Relaxed crystal structures

BaPtH4 (C2/c), relaxed in r2SCAN:
{"group": "C2/c", "cell": {"a": 8.841, "b": 4.996, "c": 8.109, "beta": 107.91}, "sites": [["Ba", "4e", 0, 0.2118, 0.25], ["Pt", "4c", 0.25, 0.25, 0], ["H", "8f", 0.0573, 0.2978, 0.9249], ["H", "8f", 0.2134, 0.0267, 0.5906]]}

BaPtCl6 (R-3), relaxed in r2SCAN:
{"group": "R-3", "cell": {"a": 9.321, "c": 8.076}, "sites": [["Ba", "3b", 0, 0, 0.5], ["Pt", "3a", 0, 0, 0], ["Cl", "18f", 0.0592, 0.2237, 0.1728]]}

BaPtF4 (I4/mcm), relaxed in r2SCAN:
{"group": "I4/mcm", "cell": {"a": 6.29, "c": 10.656}, "sites": [["Ba", "4a", 0, 0, 0.25], ["Pt", "4d", 0, 0.5, 0], ["F", "16l", 0.1577, 0.6577, 0.1322]]}

BaPt(CN)4 (P4/mmm), relaxed in r2SCAN:
{"group": "P4/mmm", "cell": {"a": 7.511, "c": 3.795}, "sites": [["Ba", "1a", 0, 0, 0], ["Pt", "1d", 0.5, 0.5, 0.5], ["C", "4k", 0.3141, 0.3141, 0.5], ["N", "4k", 0.2046, 0.2046, 0.5]]}

CaPt(CN)4 (P4/mmm), relaxed in r2SCAN:
{"group": "P4/mmm", "cell": {"a": 7.24, "c": 3.32}, "sites": [["Ca", "1a", 0, 0, 0], ["Pt", "1d", 0.5, 0.5, 0.5], ["C", "4k", 0.307, 0.307, 0.5], ["N", "4k", 0.1936, 0.1936, 0.5]]}

BaPtF5 (P-1), relaxed in r2SCAN:
{"group": "P-1", "cell": {"a": 4.775, "b": 4.712, "c": 10.085, "alpha": 96.52, "beta": 97.77, "gamma": 96.9}, "sites": [["Ba", "2i", 0.5081, 0.5031, 0.2486], ["Pt", "1a", 0, 0, 0], ["Pt", "1b", 0, 0, 0.5], ["F", "2i", 0.2306, 0.3493, 0.9711], ["F", "2i", 0.9329, 0.2123, 0.1667], ["F", "2i", 0.339, 0.9323, 0.1149], ["F", "2i", 0.9413, 0.312, 0.6392], ["F", "2i", 0.3513, 0.9417, 0.6176]]}

Ba3Pt3F16 (P-1), relaxed in r2SCAN:
{"group": "P-1", "cell": {"a": 4.816, "b": 4.78, "c": 14.948, "alpha": 96.94, "beta": 97.81, "gamma": 97.14}, "sites": [["Ba", "1e", 0.5, 0.5, 0], ["Ba", "2i", 0.5083, 0.5, 0.3323], ["Pt", "2i", 0.0007, -0.0053, 0.1663], ["Pt", "1b", 0, 0, 0.5], ["F", "2i", 0.2323, 0.3379, 0.1468], ["F", "2i", 0.7699, 0.6518, 0.1867], ["F", "2i", 0.9352, 0.2143, 0.2773], ["F", "2i", 0.0664, 0.7717, 0.0552], ["F", "2i", 0.3364, 0.9275, 0.2437], ["F", "2i", 0.6622, 0.062, 0.0898], ["F", "2i", 0.9426, 0.3136, 0.5927], ["F", "2i", 0.3491, 0.9457, 0.5795]]}

KBaPtF7 (P1), relaxed in r2SCAN:
{"group": "P1", "cell": {"a": 5.575, "b": 4.673, "c": 6.919, "alpha": 75.72, "beta": 74.59, "gamma": 91.69}, "sites": [["K", "1a", 0.691, 0.691, 0.671], ["Ba", "1a", 0.4455, 0.1891, 0.2478], ["Pt", "1a", 0.0623, -0.0386, -0.0498], ["F", "1a", 0.29, 0.3153, 0.8812], ["F", "1a", 0.842, 0.5989, 0.0225], ["F", "1a", 0.945, 0.0133, 0.2336], ["F", "1a", 0.1866, 0.9247, 0.6685], ["F", "1a", 0.3294, 0.7634, 0.0412], ["F", "1a", 0.7906, 0.1541, 0.8593], ["F", "1a", 0.4774, 0.6237, 0.4007]]}

Ba3Pt3F16 (P-1), relaxed in r2SCAN:
{"group": "P-1", "cell": {"a": 7.234, "b": 7.392, "c": 7.231, "alpha": 92.89, "beta": 89.59, "gamma": 118.64}, "sites": [["Ba", "1b", 0, 0, 0.5], ["Ba", "2i", 0.6521, 0.3088, 0.8349], ["Pt", "1a", 0, 0, 0], ["Pt", "2i", 0.6701, 0.3392, 0.3356], ["F", "2i", 0.771, 0.851, 0.1752], ["F", "2i", 0.1716, 0.9439, 0.1771], ["F", "2i", 0.7375, 0.5668, 0.517], ["F", "2i", 0.4393, 0.1762, 0.4963], ["F", "2i", 0.8342, 0.2648, 0.4958], ["F", "2i", 0.6051, 0.1096, 0.1589], ["F", "2i", 0.9039, 0.4924, 0.1727], ["F", "2i", 0.5033, 0.4088, 0.1717]]}

Ba3Pt3F16 (P-1), relaxed in r2SCAN:
{"group": "P-1", "cell": {"a": 4.988, "b": 4.804, "c": 14.264, "alpha": 97.49, "beta": 96.74, "gamma": 97.3}, "sites": [["Ba", "1e", 0.5, 0.5, 0], ["Ba", "2i", 0.4967, 0.4836, 0.3399], ["Pt", "2i", -0.0103, -0.0087, 0.1715], ["Pt", "1b", 0, 0, 0.5], ["F", "2i", 0.3223, 0.2181, 0.1495], ["F", "2i", 0.6568, 0.7625, 0.192], ["F", "2i", 0.9313, 0.3281, 0.2545], ["F", "2i", 0.0523, 0.656, 0.0903], ["F", "2i", 0.2038, 0.9099, 0.2847], ["F", "2i", 0.7689, 0.0676, 0.0581], ["F", "2i", 0.2286, 0.3507, 0.4802], ["F", "2i", 0.3027, 0.9642, 0.5987]]}

BaPtF5 (P-1), relaxed in r2SCAN:
{"group": "P-1", "cell": {"a": 5.056, "b": 4.759, "c": 9.345, "alpha": 97.6, "beta": 96.18, "gamma": 97.04}, "sites": [["Ba", "2i", 0.5023, 0.4863, 0.2568], ["Pt", "1a", 0, 0, 0], ["Pt", "1b", 0, 0, 0.5], ["F", "2i", 0.3308, 0.2251, 0.9679], ["F", "2i", 0.9434, 0.3363, 0.1298], ["F", "2i", 0.2089, 0.9094, 0.171], ["F", "2i", 0.2299, 0.3498, 0.4689], ["F", "2i", 0.2984, 0.9607, 0.6487]]}
